Relaxed structures from a DFT study of gaseous Ga(MeCp); name: (methylcyclopentadienyl)gallium

They can include metastable forms and fragments. An ion may have rearranged or come apart. Learned potentials proposed many of the starting structures.

The neutral form of Ga(MeCp) (6 C, 1 Ga and 7 H atoms, singlet), relaxed in ωB97X-D3(BJ):
14
pbc="F F F"
Ga 1.741 0.107 -1.108
C 0.521 0.61 0.887
C -0.176 -0.446 0.238
C -0.419 -1.826 0.787
C -0.648 0.063 -1.003
C -0.255 1.426 -1.112
C 0.469 1.764 0.058
H 1.006 0.542 1.862
H -0.511 -2.568 -0.02
H 0.4 -2.143 1.451
H -1.353 -1.853 1.373
H -1.222 -0.5 -1.741
H -0.467 2.089 -1.952
H 0.915 2.735 0.28

The cation of Ga(MeCp) (6 C, 1 Ga and 7 H atoms, charge +1, doublet), relaxed in ωB97X-D3(BJ):
14
pbc="F F F"
Ga 1.821 -0.435 -1.524
C 0.211 1.201 -0.104
C 0.061 -0.099 0.528
C 0.438 -0.449 1.917
C -0.587 -0.981 -0.434
C -0.902 -0.231 -1.552
C -0.4 1.144 -1.345
H 0.652 2.081 0.368
H 0.693 -1.514 2.018
H 1.258 0.18 2.293
H -0.435 -0.268 2.573
H -0.848 -2.024 -0.251
H -1.445 -0.574 -2.435
H -0.516 1.968 -2.052
